Relaxed structures from a DFT study of an adatom of Se on free-standing monolayer 2H-MoSe2

They can include metastable forms and reference structures, such as a clean host or a free molecule. Learned potentials proposed many of the starting structures, and made any amorphous part.

A slab (Mo36Se73), relaxed in rev-vdW-DF2:
109
Lattice="19.8217 0 0 -9.9108 17.1661 0 0 0 19" pbc="T T F"
Se -0.005 1.924 6.741
Se 3.309 1.924 6.74
Se -6.596 13.339 6.74
Se 9.899 13.339 6.74
Se -4.939 16.209 6.74
Se 8.242 16.209 6.74
Se 6.608 1.908 6.758
Se 9.912 1.907 6.757
Se 13.213 1.907 6.757
Se 16.517 1.908 6.758
Se -1.653 4.774 6.757
Se 1.652 4.769 6.763
Se 4.956 4.774 6.757
Se 8.259 4.769 6.757
Se 11.562 4.768 6.758
Se 14.866 4.769 6.757
Se -3.302 7.63 6.76
Se 0.001 7.631 6.762
Se 3.303 7.631 6.762
Se 6.605 7.63 6.76
Se 9.91 7.629 6.757
Se 13.215 7.629 6.757
Se -4.951 10.487 6.757
Se -1.651 10.491 6.762
Se 1.652 10.49 6.764
Se 4.954 10.49 6.762
Se 8.254 10.486 6.757
Se 11.562 10.489 6.758
Se -3.303 13.351 6.763
Se 0.001 13.35 6.762
Se 3.303 13.35 6.762
Se 6.606 13.351 6.763
Se -8.259 16.212 6.784
Se -1.646 16.21 6.757
Se 1.652 16.211 6.761
Se 4.949 16.21 6.757
Mo 3.35 0.027 8.413
Mo 9.912 0.001 8.432
Mo 13.214 0.001 8.432
Mo 19.776 0.026 8.413
Mo -1.649 2.867 8.427
Mo 1.652 2.852 8.427
Mo 4.952 2.867 8.427
Mo 8.261 2.862 8.429
Mo 11.563 2.861 8.43
Mo 14.864 2.862 8.429
Mo -3.305 5.722 8.431
Mo -0.002 5.723 8.433
Mo 3.306 5.723 8.433
Mo 6.608 5.722 8.431
Mo 9.91 5.722 8.43
Mo 13.214 5.722 8.43
Mo -4.956 8.582 8.431
Mo -1.651 8.583 8.435
Mo 1.652 8.582 8.436
Mo 4.955 8.583 8.435
Mo 8.259 8.582 8.431
Mo 11.562 8.581 8.429
Mo -6.601 11.444 8.427
Mo -3.304 11.442 8.433
Mo -0.001 11.444 8.436
Mo 3.304 11.444 8.436
Mo 6.608 11.442 8.433
Mo 9.904 11.444 8.427
Mo -4.964 14.31 8.427
Mo -1.65 14.307 8.433
Mo 1.652 14.304 8.435
Mo 4.954 14.307 8.433
Mo 8.267 14.31 8.427
Mo 11.563 14.252 8.413
Mo -3.3 17.16 8.427
Mo 6.603 17.16 8.427
Se -8.259 16.212 10.002
Se -0.007 1.909 10.104
Se 3.31 1.908 10.104
Se 6.607 1.907 10.098
Se 9.911 1.909 10.103
Se 13.214 1.909 10.103
Se 16.518 1.908 10.098
Se -1.654 4.769 10.105
Se 1.652 4.761 10.102
Se 4.957 4.769 10.105
Se 8.26 4.768 10.103
Se 11.563 4.769 10.102
Se 14.865 4.768 10.103
Se -3.305 7.629 10.105
Se 0 7.628 10.108
Se 3.304 7.628 10.108
Se 6.608 7.629 10.105
Se 9.912 7.629 10.103
Se 13.213 7.629 10.103
Se -4.956 10.488 10.105
Se -1.653 10.491 10.108
Se 1.652 10.49 10.108
Se 4.957 10.491 10.108
Se 8.259 10.488 10.105
Se 11.562 10.49 10.098
Se -6.61 13.345 10.104
Se 9.913 13.345 10.104
Se -3.31 13.355 10.101
Se -0.001 13.352 10.108
Se 3.305 13.352 10.108
Se 6.613 13.355 10.101
Se -4.951 16.218 10.104
Se -1.65 16.214 10.105
Se 1.652 16.214 10.105
Se 4.954 16.214 10.105
Se 8.254 16.218 10.104
Se -8.261 16.212 12.26

A slab (Mo81Se163), relaxed in r2SCAN+rVV10:
244
Lattice="29.733 0 0 -14.8665 25.7495 0 0 0 19" pbc="T T F"
Se -0.005 1.924 6.767
Se 3.309 1.924 6.767
Se 6.608 1.908 6.784
Se 9.912 1.907 6.785
Se 13.215 1.907 6.787
Se 16.518 1.907 6.787
Se 19.822 1.907 6.787
Se 23.125 1.907 6.785
Se 26.428 1.908 6.784
Se -1.653 4.774 6.783
Se 1.652 4.77 6.788
Se 4.957 4.775 6.783
Se 8.259 4.769 6.785
Se 11.563 4.768 6.787
Se 14.867 4.768 6.787
Se 18.17 4.768 6.787
Se 21.474 4.768 6.786
Se 24.777 4.769 6.785
Se -3.303 7.63 6.787
Se 0 7.631 6.788
Se 3.303 7.63 6.788
Se 6.607 7.63 6.787
Se 9.911 7.63 6.787
Se 13.215 7.63 6.787
Se 16.518 7.63 6.787
Se 19.822 7.63 6.787
Se 23.126 7.63 6.787
Se -4.955 10.491 6.787
Se -1.652 10.491 6.787
Se 1.652 10.491 6.787
Se 4.956 10.491 6.787
Se 8.259 10.491 6.787
Se 11.563 10.491 6.787
Se 14.867 10.491 6.787
Se 18.17 10.491 6.787
Se 21.474 10.491 6.787
Se -6.607 13.352 6.787
Se -3.304 13.352 6.787
Se 0 13.352 6.787
Se 3.304 13.352 6.787
Se 6.607 13.352 6.787
Se 9.911 13.352 6.787
Se 13.215 13.352 6.787
Se 16.518 13.352 6.787
Se 19.822 13.352 6.787
Se -8.259 16.213 6.787
Se -4.955 16.213 6.787
Se -1.652 16.213 6.787
Se 1.652 16.213 6.787
Se 4.955 16.213 6.787
Se 8.259 16.213 6.787
Se 11.562 16.213 6.787
Se 14.866 16.212 6.784
Se 18.171 16.212 6.784
Se -9.906 19.07 6.783
Se -6.606 19.074 6.788
Se -3.304 19.074 6.787
Se 0 19.074 6.787
Se 3.304 19.074 6.787
Se 6.607 19.074 6.787
Se 9.91 19.074 6.788
Se 13.21 19.07 6.783
Se 16.518 19.072 6.784
Se -11.552 21.922 6.767
Se -8.258 21.934 6.788
Se -4.955 21.934 6.788
Se -1.652 21.935 6.787
Se 1.652 21.935 6.787
Se 4.955 21.935 6.787
Se 8.258 21.934 6.788
Se 11.562 21.934 6.788
Se 14.855 21.922 6.767
Se -13.215 24.796 6.807
Se -9.895 24.792 6.767
Se -6.601 24.794 6.783
Se -3.304 24.796 6.787
Se 0 24.796 6.787
Se 3.304 24.796 6.787
Se 6.607 24.795 6.787
Se 9.905 24.794 6.784
Se 13.198 24.792 6.767
Mo 3.346 0.025 8.424
Mo 9.912 0.001 8.443
Mo 13.215 0 8.444
Mo 16.518 0 8.444
Mo 19.822 0 8.444
Mo 23.125 0.001 8.443
Mo 29.689 0.025 8.423
Mo -1.649 2.867 8.438
Mo 1.652 2.853 8.437
Mo 4.952 2.867 8.438
Mo 8.261 2.862 8.44
Mo 11.563 2.861 8.444
Mo 14.867 2.861 8.444
Mo 18.17 2.861 8.444
Mo 21.474 2.861 8.443
Mo 24.776 2.862 8.441
Mo -3.304 5.722 8.443
Mo -0.002 5.723 8.444
Mo 3.306 5.723 8.444
Mo 6.608 5.722 8.443
Mo 9.911 5.722 8.444
Mo 13.215 5.722 8.444
Mo 16.518 5.722 8.444
Mo 19.822 5.722 8.444
Mo 23.126 5.722 8.443
Mo -4.955 8.583 8.444
Mo -1.652 8.583 8.444
Mo 1.652 8.583 8.445
Mo 4.955 8.583 8.444
Mo 8.259 8.583 8.444
Mo 11.563 8.583 8.444
Mo 14.867 8.583 8.444
Mo 18.17 8.583 8.444
Mo 21.474 8.583 8.444
Mo -6.607 11.444 8.444
Mo -3.304 11.444 8.444
Mo 0 11.444 8.444
Mo 3.304 11.444 8.444
Mo 6.607 11.444 8.444
Mo 9.911 11.444 8.444
Mo 13.215 11.444 8.444
Mo 16.518 11.444 8.444
Mo 19.822 11.444 8.444
Mo -8.259 14.305 8.444
Mo -4.955 14.305 8.444
Mo -1.652 14.305 8.444
Mo 1.652 14.305 8.444
Mo 4.956 14.305 8.444
Mo 8.259 14.305 8.444
Mo 11.563 14.305 8.444
Mo 14.866 14.305 8.443
Mo 18.17 14.305 8.444
Mo -9.911 17.166 8.443
Mo -6.607 17.166 8.444
Mo -3.304 17.166 8.444
Mo 0 17.166 8.444
Mo 3.304 17.166 8.444
Mo 6.607 17.166 8.444
Mo 9.911 17.166 8.444
Mo 13.215 17.165 8.442
Mo 16.518 17.165 8.44
Mo -11.556 20.027 8.438
Mo -8.26 20.025 8.444
Mo -4.956 20.028 8.445
Mo -1.652 20.027 8.444
Mo 1.652 20.027 8.444
Mo 4.955 20.027 8.444
Mo 8.259 20.027 8.445
Mo 11.563 20.025 8.444
Mo 14.86 20.027 8.438
Mo 16.518 22.839 8.423
Mo -9.918 22.892 8.437
Mo -6.606 22.89 8.444
Mo -3.304 22.888 8.444
Mo 0 22.888 8.444
Mo 3.304 22.888 8.444
Mo 6.607 22.888 8.445
Mo 9.909 22.89 8.444
Mo 13.221 22.892 8.437
Mo -8.256 25.744 8.438
Mo 11.559 25.744 8.438
Se -13.216 24.796 10.003
Se -0.006 1.908 10.098
Se 3.31 1.908 10.098
Se 6.607 1.907 10.094
Se 9.911 1.908 10.1
Se 13.215 1.907 10.1
Se 16.518 1.907 10.1
Se 19.822 1.907 10.1
Se 23.126 1.908 10.1
Se 26.429 1.907 10.094
Se -1.653 4.769 10.1
Se 1.652 4.762 10.097
Se 4.957 4.769 10.1
Se 8.26 4.768 10.099
Se 11.563 4.768 10.1
Se 14.867 4.768 10.1
Se 18.17 4.768 10.1
Se 21.474 4.768 10.1
Se 24.777 4.768 10.1
Se -3.304 7.629 10.101
Se 0 7.629 10.103
Se 3.304 7.629 10.103
Se 6.607 7.63 10.1
Se 9.911 7.63 10.1
Se 13.215 7.63 10.1
Se 16.518 7.63 10.1
Se 19.822 7.63 10.1
Se 23.126 7.63 10.1
Se -4.955 10.491 10.1
Se -1.652 10.491 10.1
Se 1.652 10.491 10.1
Se 4.956 10.491 10.1
Se 8.259 10.491 10.1
Se 11.563 10.491 10.1
Se 14.867 10.491 10.1
Se 18.17 10.491 10.1
Se 21.474 10.491 10.1
Se -6.607 13.352 10.1
Se -3.304 13.352 10.1
Se 0 13.352 10.1
Se 3.304 13.352 10.1
Se 6.607 13.352 10.1
Se 9.911 13.352 10.1
Se 13.215 13.352 10.1
Se 16.518 13.352 10.1
Se 19.822 13.352 10.1
Se -8.259 16.213 10.1
Se -4.955 16.213 10.1
Se -1.652 16.213 10.1
Se 1.652 16.213 10.1
Se 4.955 16.213 10.1
Se 8.259 16.213 10.1
Se 11.563 16.212 10.101
Se 14.867 16.212 10.099
Se 18.169 16.212 10.099
Se -9.911 19.072 10.1
Se -6.608 19.074 10.103
Se -3.304 19.074 10.1
Se 0 19.074 10.1
Se 3.304 19.074 10.1
Se 6.607 19.074 10.101
Se 9.912 19.074 10.103
Se 13.215 19.072 10.1
Se 16.518 19.074 10.094
Se -11.565 21.929 10.098
Se -8.265 21.938 10.097
Se -4.956 21.935 10.103
Se -1.652 21.935 10.1
Se 1.652 21.935 10.1
Se 4.955 21.935 10.1
Se 8.26 21.935 10.103
Se 11.569 21.938 10.097
Se 14.869 21.929 10.098
Se -9.907 24.801 10.098
Se -6.606 24.797 10.1
Se -3.304 24.796 10.1
Se 0 24.796 10.1
Se 3.304 24.796 10.1
Se 6.607 24.796 10.101
Se 9.909 24.797 10.1
Se 13.211 24.801 10.098
Se -13.221 24.798 12.233

A slab (Mo36Se73, charge -1, net moment 1 μB), relaxed in rev-vdW-DF2:
109
Lattice="19.8217 0 0 -9.9108 17.1661 0 0 0 19" pbc="T T F"
Se -8.26 16.214 6.635
Se 0.001 1.907 6.663
Se 3.303 1.906 6.664
Se 6.606 1.907 6.67
Se 9.911 1.906 6.673
Se 13.215 1.906 6.673
Se 16.52 1.906 6.67
Se -1.648 4.77 6.672
Se 1.652 4.765 6.674
Se 4.952 4.77 6.671
Se 8.257 4.769 6.673
Se 11.563 4.768 6.673
Se 14.868 4.769 6.673
Se -3.301 7.631 6.675
Se 0.002 7.631 6.676
Se 3.302 7.631 6.676
Se 6.605 7.631 6.675
Se 9.91 7.631 6.673
Se 13.216 7.631 6.673
Se -4.952 10.492 6.671
Se -1.65 10.491 6.676
Se 1.652 10.49 6.678
Se 4.954 10.491 6.676
Se 8.256 10.492 6.671
Se 11.563 10.492 6.67
Se 0.001 13.35 6.676
Se 3.303 13.35 6.677
Se -6.608 13.353 6.664
Se -3.307 13.353 6.674
Se 6.611 13.353 6.675
Se 9.912 13.353 6.664
Se -4.957 16.212 6.663
Se -1.652 16.209 6.672
Se 1.652 16.21 6.675
Se 4.956 16.209 6.672
Se 8.26 16.212 6.663
Mo 6.609 0.001 8.34
Mo 16.517 0 8.341
Mo -1.652 2.863 8.34
Mo 1.652 2.854 8.341
Mo 4.957 2.863 8.34
Mo 8.258 2.861 8.343
Mo 11.563 2.86 8.344
Mo 14.868 2.86 8.343
Mo -3.301 5.722 8.345
Mo 0.002 5.722 8.347
Mo 3.302 5.723 8.346
Mo 6.605 5.722 8.345
Mo 9.91 5.723 8.344
Mo 13.216 5.723 8.344
Mo -4.954 8.586 8.345
Mo -1.65 8.584 8.348
Mo 1.652 8.584 8.35
Mo 4.954 8.584 8.348
Mo 8.258 8.585 8.345
Mo 11.563 8.584 8.343
Mo -6.606 11.441 8.34
Mo -3.303 11.445 8.346
Mo 0.001 11.444 8.35
Mo 3.303 11.444 8.35
Mo 6.607 11.445 8.347
Mo 9.91 11.441 8.34
Mo -8.258 14.322 8.328
Mo -4.962 14.309 8.34
Mo -1.652 14.304 8.346
Mo 1.652 14.303 8.348
Mo 4.956 14.304 8.347
Mo 8.265 14.309 8.341
Mo -9.899 17.159 8.328
Mo -6.62 17.158 8.328
Mo -0.001 17.164 8.345
Mo 3.305 17.164 8.345
Se 0.001 1.898 10.017
Se 3.303 1.898 10.017
Se 6.604 1.905 10.013
Se 9.909 1.907 10.016
Se 13.217 1.907 10.017
Se 16.522 1.905 10.013
Se -1.649 4.764 10.018
Se 1.652 4.758 10.017
Se 4.953 4.765 10.018
Se 8.258 4.767 10.016
Se 11.563 4.768 10.016
Se 14.868 4.767 10.016
Se -3.304 7.629 10.018
Se 0.001 7.628 10.021
Se 3.303 7.628 10.021
Se 6.608 7.629 10.018
Se 9.912 7.631 10.016
Se 13.214 7.631 10.016
Se -4.957 10.495 10.018
Se -1.653 10.492 10.021
Se 1.652 10.49 10.022
Se 4.957 10.492 10.021
Se 8.261 10.495 10.018
Se 11.563 10.494 10.014
Se -6.615 13.356 10.017
Se -3.313 13.357 10.017
Se -0.002 13.352 10.021
Se 3.305 13.352 10.021
Se 6.617 13.357 10.017
Se 9.919 13.357 10.017
Se -8.259 16.213 10.023
Se -4.964 16.216 10.017
Se -1.657 16.212 10.017
Se 1.652 16.213 10.018
Se 4.961 16.212 10.018
Se 8.268 16.216 10.018
Se -8.26 16.212 12.365

A slab (Mo81Se163, charge -1, net moment 1 μB), relaxed in r2SCAN+rVV10:
244
Lattice="29.733 0 0 -14.8665 25.7495 0 0 0 19" pbc="T T F"
Se -0.001 1.909 6.71
Se 3.305 1.909 6.71
Se 6.608 1.908 6.719
Se 9.912 1.905 6.729
Se 13.215 1.905 6.737
Se 16.518 1.905 6.739
Se 19.821 1.905 6.736
Se 23.125 1.905 6.729
Se 26.429 1.908 6.719
Se -1.649 4.773 6.723
Se 1.652 4.768 6.724
Se 4.953 4.773 6.723
Se 8.258 4.77 6.729
Se 11.562 4.768 6.735
Se 14.866 4.767 6.738
Se 18.17 4.767 6.738
Se 21.475 4.768 6.735
Se 24.779 4.771 6.729
Se -3.302 7.633 6.734
Se 0.002 7.634 6.733
Se 3.302 7.634 6.733
Se 6.605 7.633 6.735
Se 9.909 7.631 6.737
Se 13.213 7.63 6.738
Se 16.518 7.629 6.739
Se 19.823 7.63 6.738
Se 23.128 7.632 6.736
Se -4.953 10.493 6.74
Se -1.65 10.494 6.741
Se 1.652 10.495 6.742
Se 4.954 10.494 6.741
Se 8.256 10.493 6.74
Se 11.56 10.492 6.739
Se 14.866 10.491 6.738
Se 18.171 10.491 6.738
Se 21.476 10.492 6.739
Se -6.604 13.353 6.74
Se -3.301 13.353 6.744
Se 0.001 13.354 6.747
Se 3.303 13.354 6.747
Se 6.604 13.353 6.744
Se 9.907 13.353 6.74
Se 13.212 13.352 6.736
Se 16.518 13.353 6.735
Se 19.825 13.352 6.736
Se -8.254 16.213 6.735
Se -4.951 16.212 6.741
Se -1.649 16.212 6.747
Se 1.652 16.213 6.749
Se 4.953 16.212 6.747
Se 8.255 16.212 6.741
Se 11.559 16.213 6.734
Se 14.864 16.213 6.729
Se 18.173 16.213 6.729
Se -9.905 19.073 6.722
Se -6.602 19.073 6.733
Se -3.3 19.071 6.742
Se 0.002 19.071 6.747
Se 3.302 19.071 6.747
Se 6.603 19.071 6.742
Se 9.906 19.073 6.733
Se 13.209 19.073 6.722
Se 16.518 19.072 6.718
Se -11.563 21.934 6.711
Se -8.259 21.935 6.723
Se -4.952 21.931 6.733
Se -1.65 21.931 6.741
Se 1.652 21.931 6.744
Se 4.953 21.931 6.741
Se 8.256 21.931 6.733
Se 11.563 21.935 6.723
Se 14.867 21.934 6.711
Se -13.215 24.797 6.671
Se -9.91 24.796 6.71
Se -6.605 24.791 6.723
Se -3.302 24.792 6.735
Se 0.001 24.792 6.74
Se 3.303 24.792 6.74
Se 6.605 24.792 6.734
Se 9.909 24.792 6.722
Se 13.214 24.796 6.71
Mo 6.612 0.002 8.373
Mo 13.214 -0.002 8.394
Mo 16.518 -0.002 8.397
Mo 19.822 -0.002 8.394
Mo 26.425 0.001 8.373
Mo -1.655 2.865 8.373
Mo 1.652 2.856 8.372
Mo 4.959 2.865 8.373
Mo 8.257 2.86 8.381
Mo 11.561 2.859 8.39
Mo 14.866 2.859 8.395
Mo 18.171 2.859 8.395
Mo 21.475 2.859 8.389
Mo 24.779 2.86 8.381
Mo -3.3 5.722 8.385
Mo 0.002 5.723 8.383
Mo 3.302 5.723 8.383
Mo 6.603 5.722 8.385
Mo 9.908 5.722 8.39
Mo 13.213 5.721 8.394
Mo 16.518 5.721 8.395
Mo 19.823 5.721 8.393
Mo 23.128 5.722 8.39
Mo -4.953 8.584 8.394
Mo -1.65 8.584 8.393
Mo 1.652 8.585 8.393
Mo 4.953 8.584 8.394
Mo 8.257 8.584 8.394
Mo 11.561 8.584 8.395
Mo 14.866 8.584 8.395
Mo 18.171 8.584 8.395
Mo 21.476 8.584 8.394
Mo -6.606 11.445 8.397
Mo -3.302 11.445 8.399
Mo 0.001 11.446 8.401
Mo 3.303 11.446 8.401
Mo 6.606 11.445 8.399
Mo 9.909 11.445 8.397
Mo 13.213 11.446 8.395
Mo 16.518 11.446 8.393
Mo 19.823 11.446 8.394
Mo -8.257 14.307 8.394
Mo -4.954 14.306 8.399
Mo -1.651 14.306 8.404
Mo 1.652 14.306 8.405
Mo 4.954 14.306 8.404
Mo 8.257 14.306 8.399
Mo 11.561 14.307 8.394
Mo 14.865 14.308 8.389
Mo 18.171 14.308 8.389
Mo -9.909 17.17 8.385
Mo -6.605 17.168 8.394
Mo -3.302 17.166 8.401
Mo 0.001 17.166 8.405
Mo 3.303 17.166 8.405
Mo 6.606 17.166 8.401
Mo 9.909 17.168 8.393
Mo 13.213 17.17 8.385
Mo 16.518 17.168 8.381
Mo -11.562 20.021 8.373
Mo -8.258 20.028 8.383
Mo -4.954 20.027 8.393
Mo -1.651 20.026 8.401
Mo 1.652 20.026 8.404
Mo 4.955 20.026 8.401
Mo 8.258 20.027 8.393
Mo 11.562 20.029 8.383
Mo 14.866 20.021 8.373
Mo -13.214 22.912 8.356
Mo -9.916 22.891 8.371
Mo -6.608 22.887 8.383
Mo -3.304 22.886 8.394
Mo 0 22.887 8.399
Mo 3.304 22.887 8.399
Mo 6.607 22.886 8.393
Mo 9.912 22.887 8.383
Mo 13.22 22.891 8.371
Mo -14.849 25.739 8.356
Mo -11.58 25.739 8.356
Mo -4.958 25.746 8.385
Mo 8.262 25.746 8.385
Se 0.001 1.896 10.031
Se 3.303 1.896 10.03
Se 6.601 1.904 10.033
Se 9.904 1.905 10.042
Se 13.211 1.906 10.049
Se 19.826 1.906 10.049
Se 23.133 1.905 10.042
Se 26.436 1.904 10.033
Se -1.646 4.761 10.039
Se 1.652 4.754 10.037
Se 4.95 4.761 10.039
Se 8.253 4.764 10.042
Se 11.558 4.766 10.047
Se 21.478 4.766 10.047
Se 24.783 4.764 10.042
Se -3.3 7.624 10.047
Se 0.002 7.623 10.047
Se 3.302 7.623 10.048
Se 6.604 7.624 10.048
Se 9.908 7.627 10.049
Se 23.129 7.627 10.049
Se 13.216 13.356 10.049
Se 16.518 13.357 10.047
Se 19.821 13.356 10.049
Se -8.262 16.218 10.047
Se 11.566 16.218 10.047
Se 14.868 16.22 10.042
Se 18.169 16.22 10.042
Se -9.914 19.082 10.039
Se -6.612 19.079 10.047
Se 9.916 19.079 10.047
Se 13.218 19.082 10.039
Se 16.518 19.08 10.033
Se -11.572 21.941 10.03
Se -8.272 21.942 10.037
Se -4.962 21.936 10.047
Se 8.266 21.936 10.047
Se 11.575 21.942 10.036
Se 14.876 21.941 10.03
Se -13.213 24.797 10.039
Se -9.921 24.8 10.031
Se -6.617 24.795 10.039
Se -3.31 24.796 10.048
Se 6.614 24.796 10.047
Se 9.92 24.795 10.039
Se 13.225 24.8 10.031
Se 16.518 1.907 10.052
Se 14.865 4.767 10.051
Se 18.172 4.767 10.051
Se 13.213 7.629 10.051
Se 16.518 7.63 10.051
Se 19.824 7.629 10.05
Se -4.955 10.489 10.053
Se -1.651 10.487 10.055
Se 1.652 10.487 10.055
Se 4.955 10.487 10.055
Se 8.258 10.489 10.054
Se 11.562 10.491 10.052
Se 14.866 10.493 10.051
Se 18.17 10.493 10.05
Se 21.474 10.491 10.052
Se -6.608 13.353 10.053
Se -3.304 13.351 10.058
Se 0 13.35 10.061
Se 3.304 13.35 10.061
Se 6.608 13.351 10.058
Se 9.912 13.353 10.053
Se -4.958 16.215 10.055
Se -1.653 16.213 10.061
Se 1.652 16.213 10.063
Se 4.957 16.213 10.061
Se 8.262 16.215 10.055
Se -3.307 19.075 10.056
Se -0.001 19.075 10.061
Se 3.305 19.075 10.061
Se 6.61 19.076 10.055
Se -1.655 21.936 10.055
Se 1.652 21.936 10.058
Se 4.959 21.936 10.055
Se -0.002 24.796 10.054
Se 3.306 24.796 10.053
Se -13.206 24.801 12.329

A slab (Mo36Se73, charge -2), relaxed in rev-vdW-DF2:
109
Lattice="19.8217 0 0 -9.9108 17.1661 0 0 0 19" pbc="T T F"
Se 8.259 16.212 6.523
Se -0.005 1.885 6.631
Se 3.301 1.906 6.617
Se 6.605 1.904 6.62
Se 9.912 1.904 6.62
Se 13.217 1.906 6.617
Se 16.522 1.885 6.631
Se -1.652 4.756 6.622
Se 1.644 4.766 6.619
Se 4.951 4.769 6.62
Se 8.259 4.768 6.62
Se 11.566 4.769 6.62
Se 14.874 4.766 6.619
Se -3.302 7.629 6.622
Se -0.002 7.629 6.622
Se 3.3 7.631 6.621
Se 6.605 7.633 6.62
Se 9.913 7.633 6.62
Se 13.218 7.631 6.621
Se -4.955 10.492 6.622
Se -1.652 10.49 6.621
Se 1.651 10.492 6.622
Se 4.953 10.498 6.619
Se 8.259 10.493 6.617
Se 11.565 10.498 6.618
Se -3.305 13.35 6.622
Se 0.001 13.35 6.622
Se -6.618 13.358 6.622
Se 3.315 13.358 6.622
Se 6.624 13.366 6.631
Se 9.893 13.366 6.631
Se -8.281 16.22 6.631
Se -4.961 16.207 6.619
Se -1.652 16.209 6.621
Se 1.657 16.207 6.619
Se 4.977 16.22 6.631
Mo 3.312 0.008 8.291
Mo 13.206 0.008 8.291
Mo 1.663 2.864 8.291
Mo 4.954 2.86 8.289
Mo 8.259 2.859 8.29
Mo 11.564 2.86 8.289
Mo 14.855 2.864 8.291
Mo 18.17 2.853 8.295
Mo -3.299 5.721 8.294
Mo -0.005 5.721 8.293
Mo 3.297 5.722 8.291
Mo 6.605 5.723 8.29
Mo 9.913 5.723 8.29
Mo 13.221 5.722 8.291
Mo -4.953 8.585 8.293
Mo -1.652 8.585 8.294
Mo 1.649 8.584 8.293
Mo 4.952 8.588 8.291
Mo 8.259 8.585 8.289
Mo 11.566 8.588 8.291
Mo -6.606 11.449 8.293
Mo -3.302 11.443 8.294
Mo -0.002 11.443 8.294
Mo 3.302 11.449 8.293
Mo 6.61 11.433 8.291
Mo 9.908 11.433 8.291
Mo -4.959 14.301 8.293
Mo -1.652 14.302 8.293
Mo 1.655 14.301 8.294
Mo 4.962 14.309 8.295
Mo 11.556 14.309 8.295
Mo 8.259 14.397 8.292
Mo 6.687 17.12 8.293
Mo 9.832 17.12 8.292
Mo -3.306 17.161 8.291
Mo 0.003 17.161 8.291
Se -0.002 1.89 9.969
Se 3.302 1.906 9.964
Se 6.605 1.906 9.962
Se 9.913 1.906 9.962
Se 13.216 1.906 9.965
Se 16.519 1.89 9.969
Se -1.652 4.755 9.968
Se 1.646 4.764 9.966
Se 4.953 4.767 9.962
Se 8.259 4.768 9.96
Se 11.565 4.767 9.962
Se 14.872 4.764 9.966
Se -3.302 7.628 9.966
Se -0.002 7.628 9.966
Se 3.303 7.63 9.962
Se 6.607 7.632 9.962
Se 9.91 7.632 9.962
Se 13.215 7.63 9.962
Se -4.956 10.492 9.966
Se -1.652 10.49 9.966
Se 1.652 10.492 9.966
Se 4.956 10.498 9.966
Se 8.259 10.492 9.964
Se 11.562 10.498 9.966
Se -6.619 13.358 9.968
Se -3.305 13.351 9.966
Se 0.002 13.351 9.966
Se 3.315 13.358 9.968
Se 6.622 13.361 9.969
Se 9.896 13.361 9.969
Se -8.275 16.22 9.969
Se -4.962 16.209 9.966
Se -1.652 16.211 9.962
Se 1.658 16.209 9.966
Se 4.971 16.22 9.969
Se 8.26 16.213 10.084
Se 8.27 16.216 12.477
